Relaxed structures: amorphous Si63Ca14Zn12Zr11 oxide

A learned potential made each cell by melting and quenching, and DFT then relaxed it at 0 K.

A cell of the glass, with its volume free (Ca5O63Si23Zn4Zr4), relaxed in r2SCAN+rVV10:
99
Lattice="11.231 0 0 0 11.231 0 0 0 11.231" pbc="T T T"
O 2.317 3.133 0.041
O 1.526 8.861 0.032
O 3.268 10.915 0.005
O 8.17 0.097 0.269
Si 4.914 10.849 0.281
Ca 9.999 1.431 0.385
O 6.728 4.203 0.5
O 5.504 9.365 0.661
Zn 0.104 7.799 0.764
Si 3.142 4.335 0.9
O 0.661 11.177 0.905
O 5.27 0.573 1.533
O 8.778 2.781 1.525
O 2.141 5.471 1.499
Si 7.598 3.773 1.807
O 3.983 3.649 2.029
O 10.412 9.111 1.976
Si 5.657 8.764 2.158
Si 11.082 10.552 2.234
Ca 7.596 0.579 2.261
O 6.127 7.208 2.258
O 11.204 6.605 2.386
O 7.96 5.203 2.511
O 10.008 0.455 2.589
Zn 4.498 1.977 2.565
O 6.606 2.895 2.834
Si 1.212 5.678 2.799
O 4.211 8.999 2.811
O 6.846 9.612 2.997
Si 7.176 6.408 3.213
O 0.817 4.175 3.313
O 0.98 10.373 3.403
Zn 10.351 7.936 3.568
O 8.27 7.551 3.699
Zr 2.924 10.191 3.681
O 3.548 0.802 3.985
O 1.933 6.415 4.101
Si 7.737 9.031 4.272
Si 6.851 2.467 4.432
O 7.609 1.077 4.486
O 6.486 5.877 4.576
O 9.092 9.726 4.72
Ca 9.84 0.733 4.858
O 5.325 2.501 4.941
Si 0.729 3.722 4.865
O 10.676 2.826 5.187
O 7.727 3.602 5.171
O 11.153 7.712 5.344
O 2.119 3.065 5.362
O 3.079 9.398 5.429
Si 1.096 6.613 5.498
O 6.691 8.816 5.487
Zr 3.639 1.947 5.777
Si 7.209 5.048 5.785
O 0.447 5.103 5.763
Zn 9.769 4.152 6.352
O 8.565 5.623 6.385
O 2.08 6.944 6.747
O 6.05 4.678 6.829
Ca 9.936 9.07 6.807
O 10.914 11.13 6.767
Si 3.437 9.963 6.878
O 3.158 0.335 6.96
Si 6.479 9.144 7.07
O 4.993 9.774 7.257
O 4.432 2.624 7.586
O 7.645 10.107 7.634
O 10.088 2.836 7.915
O 6.524 7.738 7.905
Si 5.16 4.021 7.971
O 2.453 9.278 7.954
Si 1.93 7.764 8.143
Zr 11.162 0.931 8.346
O 4.049 5.126 8.314
O 9.073 7.518 8.499
O 0.325 7.756 8.457
O 10.403 5.289 8.591
O 1.649 2.328 8.768
Ca 3.514 1.036 9.156
Si 9.966 3.848 9.17
Si 10.399 6.819 9.183
Si 7.552 7.516 9.153
O 9.566 0.407 9.347
O 6.044 3.721 9.292
O 2.862 7.176 9.317
O 1.717 4.911 9.497
Si 3.183 5.624 9.561
O 1.267 11.132 9.623
Zr 7.676 10.737 9.778
Si 1.41 3.392 9.942
O 8.546 3.828 9.892
O 7.191 6.097 9.852
O 5.585 0.066 10.083
O 7.56 8.782 10.142
Si 7.109 4.52 10.205
O 11.03 3.267 10.311
O 10.378 6.793 10.742
O 3.907 5.192 10.943
Si 1.658 10.412 11.027

A cell of the glass, with its volume free (Ca5O64Si23Zn5Zr4), relaxed in r2SCAN+rVV10:
101
Lattice="11.1712 0 0 0 11.1712 0 0 0 11.1712" pbc="T T T"
O 2.829 6.537 0.247
O 10.388 0.178 0.267
Si 1.238 6.651 0.355
O 3.723 9.192 0.534
O 6.125 10.185 0.538
O 1.861 0.166 0.634
Si 4.491 10.61 0.606
O 3.453 2.613 0.683
O 6.011 2.338 1.003
O 6.089 7.584 1.09
O 8.628 2.412 1.322
Si 10.126 3.027 1.38
O 9.308 6.996 1.457
Si 9.404 8.66 1.45
Si 4.542 2.02 1.702
Zn 4.132 7.182 1.681
Si 6.455 9.026 1.675
O 4.85 5.245 1.824
Zr 0.377 0.067 1.873
O 4.334 0.422 1.925
O 0.647 6.475 1.863
O 0.077 2.061 1.989
Si 7.235 2.497 2.064
O 10.006 4.498 2.087
O 8.016 9.21 2.06
O 10.635 9.375 2.142
Si 10.327 6.061 2.384
O 6.994 3.949 2.836
Si 5.361 4.357 3.042
O 5.536 9.356 2.952
O 6.97 1.307 3.111
O 4.564 2.91 3.081
O 3.126 7.534 3.237
O 1.703 9.799 3.843
O 9.973 6.321 3.907
O 9.414 2.458 4.045
O 11.086 0.359 4.201
Si 2.739 8.554 4.352
O 5.379 5.001 4.534
Si 5.543 9.543 4.562
O 8.536 0.033 4.725
Si 7.081 0.901 4.653
Ca 8.775 4.413 4.687
Si 9.802 1.189 4.872
Si 0.606 10.229 4.999
O 5.858 11.081 4.982
O 6.733 8.642 5.148
O 4.042 9.265 5.094
O 10.555 9.202 5.296
Ca 11.078 6.921 5.72
O 1.909 8.062 5.683
O 7.232 2.004 5.799
Zr 8.539 9.197 5.842
O 10.543 4.563 6.019
Si 4.993 4.877 6.094
O 1.324 10.778 6.343
O 4.194 3.463 6.379
O 10.016 1.353 6.483
O 3.983 6.098 6.48
O 8.888 7.362 6.73
O 1.58 3.054 6.978
O 6.343 4.96 6.991
Si 0.448 4.303 7.126
O 1.377 5.679 7.092
Zn 2.487 9.211 7.134
Zn 0.619 1.11 7.312
O 8.287 10.257 7.347
Si 3.141 3.212 7.587
Zr 7.923 1.322 7.679
Si 2.87 6.073 7.673
Si 8.672 7.093 8.319
O 6.343 0.432 8.401
O 7.527 3.098 8.428
Zn 4.53 0.161 8.523
O 3.412 1.922 8.489
O 3.235 4.634 8.456
Si 6.977 4.592 8.481
O 2.809 7.386 8.545
O 10.977 4.062 8.577
O 3.122 10.077 8.633
O 8.336 5.53 8.651
O 10.182 7.401 8.938
O 7.566 7.896 9.161
O 10.911 9.936 9.229
O 9.094 0.706 9.275
O 0.618 1.142 9.272
Ca 7.513 10.081 9.64
O 6.026 4.962 9.734
Si 10.524 0.267 9.843
Si 10.639 8.543 9.978
Zn 3.003 8.673 10.009
Si 0.332 4.066 10.103
O 1.789 3.421 10.262
Zr 2.441 1.477 10.426
O 4.255 0.42 10.517
O 0.433 5.6 10.602
Ca 3.98 4.612 10.838
O 0.794 8.108 10.834
Ca 7.346 6.346 10.95
O 10.398 3.299 10.973
O 9.366 8.864 10.983

A cell of the glass, with its volume free (Ca5O63Si23Zn4Zr4), relaxed in r2SCAN+rVV10:
99
Lattice="10.9819 0 0 0 10.9819 0 0 0 10.9819" pbc="T T T"
O 2.699 2.383 0.255
Si 1.395 3.372 0.441
Si 9.284 6.986 0.439
O 8.095 8.057 0.521
O 2.299 8.745 0.626
O 10.751 7.729 0.673
O 4.609 4.817 0.764
O 3.771 0.113 0.914
O 8.72 2.997 0.852
Ca 2.795 6.273 1.001
Si 8.021 4.416 1.123
Si 3.572 1.666 1.408
O 8.989 5.7 1.439
O 5.04 2.352 1.542
Si 2.82 9.947 1.592
O 7.501 10.24 1.599
Ca 6.099 8.421 1.819
O 1.369 3.754 2.05
Si 5.204 3.924 1.969
O 1.466 10.571 2.166
O 6.787 4.341 2.29
O 10.055 9.775 2.659
O 2.779 1.739 2.815
O 3.771 9.336 2.763
Si 8.546 10.42 2.833
O 0.001 1.744 2.943
O 3.475 6.844 3.007
Si 1.386 2.527 3.165
O 8.554 0.985 3.26
Si 0.551 9.891 3.331
O 4.477 4.124 3.399
O 9.178 3.61 3.497
O 6.835 7.273 3.688
O 1.384 8.446 3.663
Si 9.607 2.102 3.814
Si 3.067 8.166 3.785
Zn 6.699 5.392 4.131
O 7.968 9.51 4.065
O 9.33 7.031 4.49
Si 8.025 7.966 4.564
O 1.46 2.913 4.721
Zn 9.412 5.028 4.698
O 0.556 10.638 4.726
Si 4.083 4.745 4.863
O 2.544 5.177 5.01
O 5.141 5.861 5.25
O 3.553 8.446 5.299
O 9.892 1.792 5.383
O 7.594 4.563 5.62
O 0.073 5.08 5.647
Si 1.406 4.209 5.7
Ca 0.287 7.405 5.712
O 4.3 3.565 5.996
O 7.562 8.096 6.201
Zr 10.542 0.203 6.418
O 9.836 9.228 6.359
Ca 5.374 7.625 6.464
Si 7.375 4.007 7.104
Zn 2.737 8.585 7.131
O 7.407 2.403 7.241
O 1.873 3.744 7.21
O 1.965 6.834 7.192
Si 8.793 8.443 7.308
O 1.286 9.777 7.366
O 9.613 7.017 7.473
O 8.897 0.323 7.553
Si 4.401 3.663 7.607
O 5.926 4.291 7.895
O 8.306 4.829 8.101
O 0.485 0.989 8.175
Zn 2.161 2.027 8.239
O 4.117 2.232 8.267
O 4.335 8.907 8.327
Si 8.087 1.427 8.352
O 10.881 4.918 8.484
Si 9.539 5.749 8.504
O 3.79 4.829 8.648
Zr 1.749 5.535 8.63
O 6.075 7.033 8.727
O 8.332 8.977 8.746
Si 1.227 10.594 8.767
O 2.596 0.202 9.304
Ca 4.764 0.255 9.334
O 7.034 0.621 9.334
O 9.002 2.405 9.285
Si 5.192 8.185 9.514
O 1.585 7.189 9.844
Zr 5.512 5.395 9.862
O 0.445 9.673 9.891
O 9.327 6.361 9.956
O 5.885 9.366 10.402
Zr 7.961 10.023 10.483
O 1.719 4.709 10.635
O 4.569 7.147 10.641
Si 0.945 8.361 10.703
Si 9.551 2.066 10.772
O 7.125 4.781 10.782
O 0.124 2.532 10.904
O 9.319 0.472 10.96

A cell of the glass, with its volume free (Ca5O64Si23Zn5Zr4), relaxed in r2SCAN+rVV10:
101
Lattice="11.227 0 0 0 11.227 0 0 0 11.227" pbc="T T T"
O 10.668 10.61 0.023
O 4.707 1.012 0.359
O 9.255 4.541 0.403
Ca 9.188 8.911 0.374
O 2.039 10.427 0.539
Zn 9.694 0.841 0.908
O 1.094 4.661 1.043
O 7.616 0.914 1.215
Si 2.679 4.472 1.202
O 7.037 9.33 1.227
Si 4.912 6.557 1.31
O 6.2 5.535 1.392
O 3.536 5.785 1.646
O 9.473 6.915 1.591
O 4.686 10.046 1.658
Si 4.252 0.382 1.761
O 6.469 3.173 1.946
Zr 10.492 4.998 1.955
Zn 0.837 10.402 2.017
O 10.887 8.974 2.184
O 3.028 3.311 2.284
Si 6.873 1.644 2.45
O 5.249 7.68 2.419
Si 5.908 9.172 2.398
O 10.919 0.684 2.469
O 2.935 0.733 2.636
Si 6.774 4.653 2.621
O 5.431 0.958 2.783
Si 10.321 7.638 2.821
O 10.314 3.146 2.893
O 8.296 4.696 3.119
O 0.086 6.387 3.132
Si 2.796 2.177 3.434
Si 11.012 1.825 3.607
O 7.509 1.791 3.904
O 6.296 9.718 3.855
O 1.31 2.159 4.031
O 5.875 4.961 4.005
O 9.444 8.021 4.143
O 2.554 5.515 4.379
O 3.899 2.462 4.586
Zr 8.852 3.261 4.639
Zn 3.972 4.386 4.658
O 2.307 8.268 4.82
O 10.079 1.657 4.912
Ca 5.589 0.7 5.053
O 10.274 4.438 5.314
Si 2.021 6.706 5.277
Zn 6.538 8.553 5.39
O 3.565 10.697 5.544
Si 6.544 5.33 5.555
O 7.328 6.724 5.591
O 0.445 6.616 5.7
O 4.767 8.235 5.807
Si 3.396 8.99 5.803
O 7.459 4.06 5.898
Zr 9.322 7.87 6.074
O 5.105 5.318 6.413
Si 10.879 5.402 6.405
O 2.8 6.631 6.729
O 7.902 9.11 6.771
O 10.854 8.758 7.008
O 1.486 0.474 7.052
O 6.18 1.484 7.06
Si 2.912 10.942 7.082
O 9.665 6.144 7.214
O 2.764 9.341 7.308
O 0.666 4.599 7.369
Si 4.111 6.135 7.485
O 10.924 2.156 8.007
O 3.955 0.444 8.054
Si 0.408 0.713 8.239
Si 5.215 1.439 8.321
O 4.889 7.232 8.347
O 10.377 10.881 8.298
Si 0.34 3.562 8.538
Si 10.784 9.23 8.533
O 3.543 5.103 8.6
Ca 8.364 1.077 8.729
Zn 7.833 9.048 8.685
O 4.468 2.79 8.95
O 1.755 3.247 9.237
Ca 8.821 6.074 9.336
O 9.664 8.335 9.308
Si 3.258 3.777 9.423
O 10.4 4.215 9.449
O 0.873 9.303 9.49
O 6.209 1.092 9.571
O 7.107 7.462 9.65
O 1.188 0.627 9.651
O 7.801 3.693 9.652
Si 5.514 7.769 9.735
O 5.308 9.368 9.891
O 7.946 10.441 10.018
Si 9.211 3.5 10.416
O 9.544 1.951 10.585
Si 0.945 10.534 10.61
Ca 5.902 3.025 10.888
O 3.489 3.986 11.031
O 4.831 7.03 11.005
Zr 6.234 10.72 11.008

A cell of the glass, with its volume free (Ca5O63Si23Zn4Zr4), relaxed in r2SCAN+rVV10:
99
Lattice="11.3569 0 0 0 11.3569 0 0 0 11.3569" pbc="T T T"
O 7.034 1.758 0.137
O 5.547 6.655 0.091
O 4.822 3.2 0.177
O 8.783 6.289 0.522
Si 0.628 9.887 0.606
O 4.559 0.619 0.68
Si 5.515 1.843 0.8
O 10.749 10.922 0.79
O 10.655 4.293 0.938
Si 8.39 1.859 1.027
O 2.648 7.861 1.064
Si 6.114 6.479 1.59
O 6.917 5.082 1.941
O 8.505 0.564 2.026
Zr 9.08 5.043 1.997
O 7.148 7.666 2.004
O 8.467 3.098 2.075
O 1.038 9.561 2.153
O 5.903 1.919 2.403
Si 2.407 8.645 2.399
O 3.635 9.724 2.629
O 4.908 6.484 2.726
O 9.352 9.166 2.693
Zr 10.256 10.969 2.839
Si 7.858 8.673 3.025
O 0.374 1.066 3.068
Zn 6.362 3.642 3.146
O 6.834 9.895 3.212
O 9.593 6.028 3.62
Zr 6.966 0.44 3.669
O 2.179 7.896 3.824
O 4.421 4.086 3.924
Si 4.82 5.629 4.107
Si 3.86 10.412 4.073
O 5 0.153 4.224
O 2.572 0.025 4.364
Si 1.002 0.494 4.424
O 8.014 7.954 4.53
O 8.994 0.349 4.553
O 6.389 5.462 4.682
O 0.06 10.563 4.703
Ca 4.05 2.084 4.844
O 6.711 2.351 4.772
Si 9.28 6.947 4.909
O 3.958 6.491 5.173
Si 3.029 7.827 5.216
O 4.047 9.171 5.156
O 1.099 1.603 5.628
O 10.529 7.551 5.676
O 7.046 10.881 5.806
O 8.591 5.912 6.038
Si 8.488 0.17 6.116
Si 7.031 5.444 6.189
Ca 6.473 8.656 6.265
Si 6.953 2.471 6.374
O 2.129 7.887 6.521
Ca 0.223 9.376 6.593
O 8.272 1.647 6.803
O 7.135 3.983 6.84
O 3.216 1.081 6.988
O 5.551 1.922 6.996
O 6.096 6.388 7.052
Si 1.59 1.396 7.181
O 9.341 10.738 7.26
Ca 10.362 6.331 7.575
O 8.453 8.341 7.584
O 1.583 2.872 7.841
O 0.802 0.258 7.956
Si 4.521 1.144 7.979
Zn 2.07 7.024 8.335
O 5.64 8.482 8.343
Si 8.648 9.681 8.385
O 4.974 11.029 8.377
O 0.912 5.319 8.524
O 0.431 8.166 8.535
Si 1.374 3.89 9.088
Zr 5.549 6.433 9.066
O 5.098 4.472 9.171
Si 5.722 9.824 9.2
O 7.331 10.27 9.171
O 4.207 1.973 9.308
O 3.604 6.949 9.403
O 7.499 6.198 9.484
O 9.883 9.683 9.506
O 9.946 6.988 9.723
Si 10.816 8.346 9.796
Ca 11.166 0.533 9.989
O 0.223 3.056 9.989
Si 4.229 3.452 10.035
O 9.379 4.471 10.001
O 2.668 3.922 10.058
Si 8.805 5.986 10.323
O 4.913 9.558 10.58
Si 10.336 3.53 10.933
O 1.674 10.66 10.996
Zn 3.945 7.788 11.114
O 0.124 8.524 11.234
Zn 3.531 10.76 11.197
O 9.61 2.065 11.261

A cell of the glass, with its volume free (Ca6O64Si23Zn4Zr4), relaxed in r2SCAN+rVV10:
101
Lattice="11.2157 0 0 0 11.2157 0 0 0 11.2157" pbc="T T T"
O 2.095 9.842 0.019
Si 8.245 10.937 0.029
O 1.934 5.159 0.112
O 10.582 5.809 0.124
Si 6.636 6.598 0.159
Si 9.109 5.216 0.462
O 5.944 5.28 0.819
O 9.649 11.09 0.808
O 4.057 7.346 1.247
O 7.048 7.736 1.209
O 7.198 10.476 1.298
O 1.877 2.824 1.367
Si 2.147 10.381 1.527
O 3.188 0.457 1.616
O 10.231 8.749 1.938
O 6.855 2.162 2.029
O 8.812 5.586 2.007
O 0.707 10.845 2.026
Si 6.938 9.066 2.063
Si 10.369 10.365 2.066
Si 2.822 1.916 2.285
Zr 5.755 3.953 2.303
Si 4.027 8.288 2.494
O 5.377 9.291 2.549
O 4.274 2.566 2.59
O 2.776 9.311 2.562
Ca 5.441 0.458 3.023
Zr 9.755 7.319 3.266
Si 7.764 2.295 3.387
O 7.876 8.734 3.362
O 9.372 2.51 3.464
O 10.901 5.51 3.506
O 9.767 10.897 3.48
O 2.048 1.585 3.631
O 5.039 5.24 3.644
O 2.353 5.466 3.714
O 7.216 3.814 3.797
Zn 9.106 4.58 3.823
O 4.083 7.537 3.972
O 7.294 1.059 4.335
Si 3.766 5.954 4.308
Si 0.934 5.165 4.471
O 11.038 8.114 4.546
Zn 8.003 10.258 4.725
O 0.857 3.598 4.84
O 8.633 6.465 4.818
Ca 6.498 7.34 4.846
Zr 10.026 1.08 5.007
Si 1.671 2.214 5.073
O 6.173 9.596 5.197
O 4.618 0.454 5.628
O 0.66 1.147 5.711
O 3.06 2.516 5.804
O 0.848 6.068 5.811
O 3.805 5.737 5.908
Si 0.504 7.681 5.961
O 9.009 11.091 6.132
O 9.233 2.654 6.174
O 1.921 8.444 6.212
Si 5.337 10.354 6.346
Si 4.243 1.749 6.594
Zn 9.22 6.722 6.732
O 5.516 2.717 6.889
Ca 7.464 1.404 7.035
O 5.891 6.973 6.952
O 4.187 9.423 7.013
O 10.722 7.874 7.186
Si 4.513 6.219 7.282
Si 9.658 3.446 7.521
O 9.057 4.927 7.549
Si 2.873 8.635 7.49
O 6.282 10.825 7.542
O 0.052 3.307 7.668
O 3.828 1.427 8.135
O 3.442 7.197 8.078
O 8.239 7.689 8.131
O 2.704 3.94 8.229
O 4.927 5.132 8.412
Ca 7.188 5.702 8.563
O 8.906 2.572 8.734
Si 1.176 3.89 8.654
Ca 6.543 8.926 8.749
O 2.173 9.317 8.751
Zr 4.558 3.172 8.899
Zn 9.588 8.733 8.905
O 0.635 5.399 9.056
O 6.589 3.285 9.653
O 10.96 9.433 9.908
Si 8.027 2.701 10.136
O 1.14 3.029 10.071
O 5.851 7.166 10.103
Si 1.256 9.066 10.072
O 8.095 9.859 10.084
Si 0.74 5.993 10.546
Ca 3.745 6.468 10.493
O 1.429 7.456 10.485
O 7.838 1.209 10.715
O 8.066 6.07 10.741
O 3.771 3.386 10.808
Si 2.204 3.533 11.18
O 8.845 3.675 11.19
